Relaxed surfaces of SiZn7Be24Te32 (P-43m)

Miller indices refer to the conventional cell with roughly a = 11.6 Å. A slab's termination, or an adsorbate's site, needn't be the most stable one. Unless it was free, the lattice is the bulk crystal's, which may come from another functional.

A (110) slab (48 Be, 2 Si, 64 Te and 14 Zn atoms), relaxed in r2SCAN with the first 64 atoms held:
128
Lattice="11.5814 0 0 0 16.3786 0 0 0 28.6697" pbc="T T F"
Be 5.79 0 11.223
Be 11.579 0 11.192
Te 4.298 1.975 11.216
Te 10.077 1.969 11.222
Zn 0 4.095 11.225
Zn 5.791 4.095 11.225
Te 4.298 6.214 11.233
Te 10.077 6.22 11.227
Be 5.79 8.189 11.226
Te 4.298 10.164 11.233
Te 10.077 10.158 11.227
Zn 0 12.284 11.225
Zn 5.791 12.284 11.225
Te 4.298 14.404 11.216
Te 10.077 14.41 11.222
Be 11.579 8.189 11.258
Te 1.594 0 13.065
Te 7.292 0 13.191
Te 1.505 8.189 13.208
Te 7.294 8.189 13.194
Be 2.919 2.065 13.257
Be 8.663 2.062 13.254
Te 7.284 4.103 13.344
Be 2.897 6.143 13.273
Be 8.685 6.143 13.273
Be 2.897 10.236 13.273
Be 8.685 10.236 13.273
Te 7.284 12.275 13.344
Be 2.919 14.313 13.257
Be 8.663 14.316 13.254
Te 1.505 4.097 13.35
Te 1.505 12.282 13.35
Si 0 0 15.319
Zn 5.791 0 15.319
Te 4.289 2.128 15.319
Te 9.988 2.254 15.319
Be 0.002 4.128 15.319
Be 5.791 4.096 15.319
Te 4.288 6.064 15.319
Te 10.076 6.078 15.319
Zn 0 8.189 15.319
Zn 5.791 8.189 15.319
Te 4.288 10.315 15.319
Te 10.076 10.3 15.319
Be 0.002 12.251 15.319
Be 5.791 12.282 15.319
Te 9.988 14.125 15.319
Te 4.289 14.251 15.319
Te 1.505 4.097 17.288
Te 7.284 4.103 17.294
Te 1.505 12.282 17.288
Te 7.284 12.275 17.294
Te 7.292 0 17.447
Be 2.919 2.065 17.382
Be 8.663 2.062 17.385
Be 2.897 6.143 17.366
Be 8.685 6.143 17.366
Te 1.505 8.189 17.43
Te 7.294 8.189 17.445
Be 2.897 10.236 17.366
Be 8.685 10.236 17.366
Be 2.919 14.313 17.382
Be 8.663 14.316 17.385
Te 1.594 0 17.573
Si 0.263 8.189 6.878
Te 4.192 2.172 7.038
Te 9.976 2.207 7.03
Te 4.16 6.029 7.045
Te 4.16 10.349 7.045
Te 4.192 14.207 7.038
Te 9.976 14.171 7.03
Te 10.093 6.177 7.129
Te 10.093 10.202 7.129
Zn 11.171 0 7.542
Zn 5.398 0 7.594
Zn 5.381 8.189 7.597
Be 5.398 4.11 7.694
Be 11.215 4.141 7.675
Be 11.215 12.238 7.675
Be 5.398 12.269 7.694
Be 2.919 2.045 9.134
Be 8.713 2.061 9.133
Te 1.534 4.098 9.113
Te 7.336 4.125 9.09
Te 1.534 12.28 9.113
Te 7.336 12.254 9.09
Be 2.919 14.334 9.134
Be 8.713 14.317 9.133
Te 1.521 0 9.224
Be 2.91 6.166 9.157
Be 8.736 6.188 9.164
Be 2.91 10.213 9.157
Be 8.736 10.19 9.164
Te 7.333 0 9.259
Te 1.459 8.189 9.267
Te 7.313 8.189 9.271
Te 4.336 1.986 19.397
Te 10.116 1.973 19.383
Te 4.317 6.22 19.384
Te 10.114 6.217 19.374
Be 0.015 8.189 19.435
Be 5.803 8.189 19.447
Te 4.317 10.158 19.384
Te 10.114 10.162 19.374
Te 4.336 14.392 19.397
Te 10.116 14.406 19.383
Be 0.019 0 19.5
Be 5.805 0 19.453
Zn 0.079 4.096 19.521
Zn 5.875 4.11 19.538
Zn 0.079 12.282 19.521
Zn 5.875 12.268 19.538
Be 2.512 6.172 20.944
Be 8.316 6.172 20.944
Be 2.512 10.207 20.944
Be 8.316 10.207 20.944
Be 2.523 2.019 20.958
Be 8.313 2.025 20.95
Be 2.523 14.359 20.958
Be 8.313 14.354 20.95
Te 7.143 0 21.526
Te 1.335 8.189 21.518
Te 7.14 8.189 21.52
Te 1.355 0 21.574
Te 1.561 4.096 21.694
Te 7.368 4.101 21.705
Te 1.561 12.283 21.694
Te 7.368 12.277 21.705

A (110) slab (48 Be, 2 Si, 64 Te and 14 Zn atoms), relaxed in r2SCAN with the first 64 atoms held:
128
Lattice="11.5814 0 0 0 16.3786 0 0 0 28.8308" pbc="T T F"
Si 0 0 11.258
Zn 5.791 0 11.258
Te 4.289 2.128 11.258
Te 9.988 2.254 11.258
Be 0.002 4.128 11.258
Be 5.791 4.096 11.258
Te 4.288 6.064 11.258
Te 10.076 6.078 11.258
Zn 0 8.189 11.258
Zn 5.791 8.189 11.258
Te 4.288 10.315 11.258
Te 10.076 10.3 11.258
Be 0.002 12.251 11.258
Be 5.791 12.282 11.258
Te 9.988 14.125 11.258
Te 4.289 14.251 11.258
Te 1.505 4.097 13.226
Te 7.284 4.103 13.232
Te 1.505 12.282 13.226
Te 7.284 12.275 13.232
Be 2.919 2.065 13.32
Be 8.663 2.062 13.323
Be 2.897 6.143 13.304
Be 8.685 6.143 13.304
Be 2.897 10.236 13.304
Be 8.685 10.236 13.304
Be 2.919 14.313 13.32
Be 8.663 14.316 13.323
Te 7.292 0 13.386
Te 1.505 8.189 13.369
Te 7.294 8.189 13.383
Te 1.594 0 13.511
Te 4.298 6.214 15.344
Be 11.579 8.189 15.319
Te 4.298 10.164 15.344
Be 5.79 0 15.354
Be 11.579 0 15.385
Te 4.298 1.975 15.361
Te 10.077 1.969 15.354
Zn 0 4.095 15.352
Zn 5.791 4.095 15.352
Te 10.077 6.22 15.35
Be 5.79 8.189 15.351
Te 10.077 10.158 15.35
Zn 0 12.284 15.352
Zn 5.791 12.284 15.352
Te 4.298 14.404 15.361
Te 10.077 14.41 15.354
Te 1.594 8.189 17.193
Te 1.505 0 17.336
Te 7.294 0 17.321
Te 7.292 8.189 17.319
Be 2.897 2.046 17.4
Be 8.685 2.047 17.401
Be 2.919 6.124 17.385
Be 8.663 6.127 17.382
Be 2.919 10.255 17.385
Be 8.663 10.252 17.382
Be 2.897 14.332 17.4
Be 8.685 14.332 17.401
Te 1.505 4.092 17.478
Te 7.284 4.086 17.472
Te 1.505 12.286 17.478
Te 7.284 12.293 17.472
Te 4.204 1.944 7.038
Te 9.938 1.946 7.048
Te 4.204 14.435 7.038
Te 9.938 14.432 7.048
Te 4.155 6.27 7.051
Te 9.964 6.262 7.067
Te 4.155 10.108 7.051
Te 9.964 10.117 7.067
Zn 5.394 4.119 7.593
Zn 11.175 4.094 7.625
Zn 5.394 12.26 7.593
Zn 11.175 12.284 7.625
Be 5.401 0 7.696
Be 11.153 0 7.656
Be 5.381 8.189 7.706
Be 11.183 8.189 7.716
Te 1.572 0 8.914
Te 7.307 0 9.133
Be 2.933 2.057 9.143
Be 8.675 2.068 9.144
Te 1.518 8.189 9.135
Te 7.301 8.189 9.13
Be 2.933 14.322 9.143
Be 8.675 14.311 9.144
Be 2.916 6.143 9.17
Be 8.703 6.145 9.172
Be 2.916 10.236 9.17
Be 8.703 10.234 9.172
Te 1.53 4.093 9.292
Te 7.299 4.112 9.287
Te 1.53 12.285 9.292
Te 7.299 12.266 9.287
Te 4.317 2.128 19.421
Te 10.14 2.143 19.41
Te 4.309 6.082 19.411
Te 10.144 6.105 19.351
Te 4.309 10.296 19.411
Te 10.144 10.273 19.351
Te 10.14 14.235 19.41
Te 4.317 14.251 19.421
Be 0.074 4.118 19.507
Be 5.792 4.112 19.476
Be 0.074 12.261 19.507
Be 5.792 12.267 19.476
Zn 0.092 0 19.577
Zn 5.857 0 19.557
Zn 5.861 8.189 19.552
Si 0.296 8.189 19.657
Be 2.513 2.101 21.002
Be 8.329 2.08 20.961
Be 8.342 6.15 20.951
Be 8.342 10.229 20.951
Be 2.513 14.278 21.002
Be 8.329 14.298 20.961
Be 2.706 6.218 21.23
Be 2.706 10.16 21.23
Te 7.176 4.12 21.52
Te 7.176 12.259 21.52
Te 1.387 4.159 21.578
Te 1.387 12.22 21.578
Te 1.572 0 21.744
Te 7.374 0 21.706
Te 7.37 8.189 21.717
Te 2.342 8.189 22.461
